Relaxed structures: Pnnm RuP2(010) on Fd-3m Si(111)

6 cells of RuP2(010) on 7 of Si(111), with [10-3] along [2-31]; the film is strained by +1.5% and −0.5% in the plane and +0.1% along its normal. The learned potential PET-MAD placed the film on the substrate, for up to three pairs of terminations. DFT then relaxed up to 6 Å on each side of the interface, with the rest of the substrate held and the rest of the film rigid, and the same atoms of each slab alone.

The interface (7 H, 96 P, 48 Ru and 112 Si atoms), relaxed in r2SCAN+rVV10:
263
Lattice="-1.9202 9.9774 0 -7.6806 -6.6516 0 0 0 61.44" pbc="T T F"
H -5.749 -3.32 6.642
H -7.669 0.006 6.642
H -3.829 0.006 6.642
H -9.589 3.332 6.642
H -5.749 3.332 6.642
H -1.909 3.332 6.642
H -3.829 6.657 6.642
Si -5.752 -3.322 8.136
Si -7.672 0.004 8.136
Si -3.832 0.004 8.136
Si -9.592 3.33 8.136
Si -5.752 3.33 8.136
Si -1.911 3.33 8.136
Si -3.832 6.655 8.136
Si -7.673 -2.215 8.892
Si -3.833 -2.215 8.892
Si -5.753 1.111 8.892
Si -1.913 1.111 8.892
Si -7.673 4.437 8.892
Si -3.833 4.437 8.892
Si -1.912 7.763 8.892
Si -7.671 -2.214 11.241
Si -3.831 -2.214 11.241
Si -5.751 1.112 11.241
Si -1.911 1.112 11.241
Si -7.671 4.438 11.241
Si -3.831 4.438 11.241
Si -1.911 7.764 11.241
Si -7.671 -4.431 12.02
Si -5.751 -1.106 12.02
Si -1.911 -1.106 12.02
Si -7.671 2.22 12.02
Si -3.831 2.22 12.02
Si -5.751 5.546 12.02
Si -1.91 5.546 12.02
Si -7.681 -4.434 14.367
Si -5.76 -1.109 14.367
Si -1.92 -1.109 14.367
Si -7.681 2.217 14.367
Si -3.84 2.217 14.367
Si -5.76 5.543 14.367
Si -1.92 5.543 14.367
Si -5.76 -3.326 15.151
Si -7.681 0 15.151
Si -3.84 0 15.151
Si 0 0 15.151
Si -5.76 3.326 15.151
Si -1.92 3.326 15.151
Si -3.84 6.652 15.151
Si -5.76 -3.326 17.503
Si -7.681 0 17.503
Si -3.84 0 17.503
Si 0 0 17.503
Si -5.76 3.326 17.503
Si -1.92 3.326 17.503
Si -3.84 6.652 17.503
Si -7.681 -2.217 18.287
Si -3.84 -2.217 18.287
Si -5.76 1.109 18.287
Si -1.92 1.109 18.287
Si -7.681 4.434 18.287
Si -3.84 4.434 18.287
Si -1.92 7.76 18.287
Si -7.681 -2.217 20.638
Si -3.84 -2.217 20.638
Si -5.76 1.109 20.638
Si -1.92 1.109 20.638
Si -7.681 4.434 20.638
Si -3.84 4.434 20.638
Si -1.92 7.76 20.638
Si -7.681 -4.434 21.422
Si -5.76 -1.109 21.422
Si -1.92 -1.109 21.422
Si -7.681 2.217 21.422
Si -3.84 2.217 21.422
Si -5.76 5.543 21.422
Si -1.92 5.543 21.422
Si -7.681 -4.434 23.774
Si -5.76 -1.109 23.774
Si -1.92 -1.109 23.774
Si -7.681 2.217 23.774
Si -3.84 2.217 23.774
Si -5.76 5.543 23.774
Si -1.92 5.543 23.774
Si -5.76 -3.326 24.558
Si -7.681 0 24.558
Si -3.84 0 24.558
Si 0 0 24.558
Si -5.76 3.326 24.558
Si -1.92 3.326 24.558
Si -3.84 6.652 24.558
Si -5.783 -3.319 26.934
Si -7.715 0.013 26.942
Si -3.834 -0.032 26.883
Si -5.795 3.33 26.881
Si -1.914 3.322 26.912
Si -3.837 6.656 26.908
Si -1.931 9.959 26.929
Si -5.741 1.103 27.608
Si -3.865 4.418 27.6
Si -3.838 -2.244 27.702
Si -1.938 1.096 27.665
Si -7.705 4.436 27.717
Si -7.697 -2.191 27.766
Si -1.953 7.759 27.817
Si -5.645 1.128 29.922
Si -3.939 4.303 29.899
Si -2.016 1.066 29.996
Si -3.727 -2.345 30.056
Si -7.715 4.395 30.093
Si -7.727 -2.178 30.183
Si -2.042 7.761 30.261
Si -5.62 -1.089 30.669
Si -7.801 -4.444 30.794
Si -7.599 2.1 30.756
Si -2.14 5.456 30.845
Si -3.828 2.211 30.971
Si -5.767 5.362 30.952
Si -2.003 -1.032 31.157
P -5.197 -0.859 32.905
P -7.153 1.485 32.938
P -1.117 2.372 32.885
P -8.986 3.594 32.859
P -3.079 4.805 32.905
P -5.049 7.096 32.905
Ru -3.467 2.55 33.425
Ru -5.387 4.854 33.488
Ru -1.59 0.176 33.615
Ru -5.376 -3.028 33.672
Ru -7.388 -0.79 33.659
Ru -1.634 8.037 33.745
P -3.848 0.321 34.211
P -5.72 2.591 34.211
P -7.649 -3.07 34.339
P -7.66 4.681 34.273
P -1.931 5.835 34.414
P -3.872 8.041 34.446
P -2.91 3.029 35.704
P -4.829 5.244 35.732
P -4.828 -2.515 35.773
P -6.763 -0.281 35.762
P -1.009 0.802 35.754
P -8.682 1.917 35.807
Ru -4.515 -0.279 36.468
Ru -6.405 1.946 36.468
Ru -0.658 3.034 36.501
Ru -8.334 4.147 36.499
Ru -2.582 5.246 36.533
Ru -4.507 7.476 36.55
P -4.158 1.951 37.219
P -6.086 4.167 37.236
P -6.095 -3.619 37.25
P -8.019 -1.398 37.254
P -2.26 -0.271 37.256
P -2.264 7.467 37.281
P -5.127 -0.825 38.703
P -7.047 1.392 38.703
P -1.286 2.5 38.703
P -8.967 3.609 38.703
P -3.207 4.718 38.703
P -5.127 6.935 38.703
Ru -5.458 -3.057 39.444
Ru -7.378 -0.84 39.444
Ru -1.617 0.269 39.444
Ru -3.537 2.486 39.444
Ru -5.458 4.703 39.444
Ru -1.617 8.029 39.444
P -7.713 -3.069 40.19
P -3.872 0.257 40.19
P -5.792 2.474 40.19
P -7.713 4.691 40.19
P -1.952 5.8 40.19
P -3.872 8.017 40.19
P -4.832 -2.513 41.65
P -6.753 -0.296 41.65
P -0.992 0.813 41.65
P -8.673 1.921 41.65
P -2.912 3.03 41.65
P -4.832 5.247 41.65
Ru -4.499 -0.287 42.395
Ru -6.419 1.931 42.395
Ru -0.659 3.039 42.395
Ru -8.339 4.148 42.395
Ru -2.579 5.256 42.395
Ru -4.499 7.473 42.395
P -6.084 -3.6 43.136
P -8.004 -1.382 43.136
P -2.244 -0.274 43.136
P -4.164 1.943 43.136
P -6.084 4.161 43.136
P -2.244 7.486 43.136
P -5.127 -0.825 44.601
P -7.047 1.392 44.601
P -1.286 2.5 44.601
P -8.967 3.609 44.601
P -3.207 4.718 44.601
P -5.127 6.935 44.601
Ru -5.458 -3.057 45.342
Ru -7.378 -0.84 45.342
Ru -1.617 0.269 45.342
Ru -3.537 2.486 45.342
Ru -5.458 4.703 45.342
Ru -1.617 8.029 45.342
P -7.713 -3.069 46.088
P -3.872 0.257 46.088
P -5.792 2.474 46.088
P -7.713 4.691 46.088
P -1.952 5.8 46.088
P -3.872 8.017 46.088
P -4.832 -2.513 47.548
P -6.753 -0.296 47.548
P -0.992 0.813 47.548
P -8.673 1.921 47.548
P -2.912 3.03 47.548
P -4.832 5.247 47.548
Ru -4.499 -0.287 48.293
Ru -6.419 1.931 48.293
Ru -0.659 3.039 48.293
Ru -8.339 4.148 48.293
Ru -2.579 5.256 48.293
Ru -4.499 7.473 48.293
P -6.084 -3.6 49.034
P -8.004 -1.382 49.034
P -2.244 -0.274 49.034
P -4.164 1.943 49.034
P -6.084 4.161 49.034
P -2.244 7.486 49.034
P -5.129 -0.831 50.506
P -7.05 1.386 50.506
P -1.289 2.495 50.506
P -8.97 3.604 50.506
P -3.209 4.712 50.506
P -5.129 6.929 50.506
Ru -5.456 -3.056 51.217
Ru -7.376 -0.838 51.217
Ru -1.615 0.27 51.217
Ru -3.536 2.487 51.217
Ru -5.456 4.705 51.217
Ru -1.615 8.03 51.217
P -7.706 -3.063 51.995
P -3.865 0.262 51.995
P -5.785 2.479 51.995
P -7.705 4.697 51.995
P -1.945 5.805 51.995
P -3.865 8.023 51.995
P -4.808 -2.491 53.426
P -6.728 -0.274 53.426
P -0.967 0.834 53.426
P -8.648 1.943 53.426
P -2.888 3.052 53.426
P -4.808 5.269 53.426
Ru -4.471 -0.263 54.089
Ru -6.391 1.954 54.089
Ru -0.631 3.063 54.089
Ru -8.312 4.171 54.089
Ru -2.551 5.28 54.089
Ru -4.471 7.497 54.089
P -6.066 -3.582 54.87
P -7.986 -1.365 54.87
P -2.225 -0.257 54.87
P -4.146 1.96 54.87
P -6.066 4.178 54.87
P -2.225 7.503 54.87

The strained slab of Pnnm RuP2(010) alone (96 P and 48 Ru atoms), relaxed in r2SCAN+rVV10:
144
Lattice="-1.9202 9.9774 0 -7.6806 -6.6516 0 0 0 35.84" pbc="T T F"
P -5.177 -0.861 6.841
P -7.097 1.356 6.841
P -1.337 2.465 6.841
P -9.017 3.573 6.841
P -3.257 4.682 6.841
P -5.177 6.899 6.841
Ru -5.482 -3.063 7.739
Ru -7.403 -0.846 7.739
Ru -1.642 0.263 7.74
Ru -3.562 2.48 7.739
Ru -5.482 4.697 7.739
Ru -1.642 8.023 7.739
P -7.785 -3.117 8.343
P -3.945 0.209 8.343
P -5.865 2.426 8.343
P -7.785 4.643 8.343
P -2.025 5.752 8.343
P -3.945 7.969 8.343
P -4.913 -2.569 9.81
P -6.833 -0.352 9.81
P -1.073 0.757 9.811
P -8.754 1.865 9.81
P -2.993 2.974 9.81
P -4.913 5.191 9.81
Ru -4.58 -0.341 10.562
Ru -6.501 1.876 10.562
Ru -0.74 2.984 10.562
Ru -8.421 4.093 10.562
Ru -2.66 5.201 10.562
Ru -4.58 7.419 10.562
P -6.176 -3.665 11.298
P -8.097 -1.448 11.298
P -2.336 -0.339 11.298
P -4.256 1.878 11.298
P -6.177 4.095 11.298
P -2.336 7.421 11.298
P -5.204 -0.879 12.755
P -7.125 1.339 12.755
P -1.364 2.447 12.755
P -9.045 3.556 12.755
P -3.284 4.664 12.755
P -5.204 6.882 12.755
Ru -5.535 -3.111 13.497
Ru -7.455 -0.893 13.497
Ru -1.695 0.215 13.497
Ru -3.615 2.432 13.497
Ru -5.535 4.65 13.497
Ru -1.695 7.976 13.497
P -7.79 -3.122 14.242
P -3.95 0.204 14.242
P -5.87 2.421 14.242
P -7.79 4.638 14.242
P -2.03 5.747 14.242
P -3.95 7.964 14.242
P -4.91 -2.566 15.703
P -6.83 -0.349 15.703
P -1.07 0.759 15.703
P -8.75 1.868 15.703
P -2.99 2.977 15.703
P -4.91 5.194 15.703
Ru -4.577 -0.34 16.448
Ru -6.497 1.877 16.448
Ru -0.737 2.986 16.448
Ru -8.417 4.095 16.448
Ru -2.657 5.203 16.448
Ru -4.577 7.42 16.448
P -6.162 -3.653 17.188
P -8.082 -1.436 17.188
P -2.321 -0.327 17.188
P -4.242 1.89 17.188
P -6.162 4.107 17.188
P -2.321 7.433 17.188
P -5.204 -0.879 18.653
P -7.125 1.339 18.653
P -1.364 2.447 18.653
P -9.045 3.556 18.653
P -3.284 4.664 18.653
P -5.204 6.882 18.653
Ru -5.535 -3.111 19.395
Ru -7.455 -0.893 19.395
Ru -1.695 0.215 19.395
Ru -3.615 2.432 19.395
Ru -5.535 4.65 19.395
Ru -1.695 7.976 19.395
P -7.79 -3.122 20.141
P -3.95 0.204 20.141
P -5.87 2.421 20.141
P -7.79 4.638 20.141
P -2.03 5.747 20.141
P -3.95 7.964 20.141
P -4.91 -2.566 21.601
P -6.83 -0.349 21.601
P -1.07 0.759 21.601
P -8.75 1.868 21.601
P -2.99 2.977 21.601
P -4.91 5.194 21.601
Ru -4.577 -0.34 22.346
Ru -6.497 1.877 22.346
Ru -0.737 2.986 22.346
Ru -8.417 4.095 22.346
Ru -2.657 5.203 22.346
Ru -4.577 7.42 22.346
P -6.162 -3.653 23.087
P -8.082 -1.436 23.087
P -2.321 -0.327 23.087
P -4.242 1.89 23.087
P -6.162 4.107 23.087
P -2.321 7.433 23.087
P -5.207 -0.884 24.558
P -7.127 1.333 24.558
P -1.367 2.442 24.558
P -9.047 3.55 24.558
P -3.287 4.659 24.558
P -5.207 6.876 24.558
Ru -5.534 -3.109 25.27
Ru -7.454 -0.892 25.27
Ru -1.693 0.217 25.27
Ru -3.613 2.434 25.27
Ru -5.534 4.651 25.27
Ru -1.693 7.977 25.27
P -7.783 -3.117 26.047
P -3.943 0.209 26.047
P -5.863 2.426 26.047
P -7.783 4.644 26.047
P -2.023 5.752 26.047
P -3.943 7.969 26.047
P -4.886 -2.545 27.479
P -6.806 -0.327 27.479
P -1.045 0.781 27.479
P -8.726 1.89 27.479
P -2.965 2.998 27.479
P -4.886 5.215 27.479
Ru -4.549 -0.316 28.141
Ru -6.469 1.901 28.141
Ru -0.709 3.01 28.141
Ru -8.389 4.118 28.141
Ru -2.629 5.227 28.141
Ru -4.549 7.444 28.141
P -6.144 -3.636 28.922
P -8.064 -1.418 28.922
P -2.303 -0.31 28.922
P -4.223 1.907 28.922
P -6.144 4.124 28.922
P -2.303 7.45 28.922
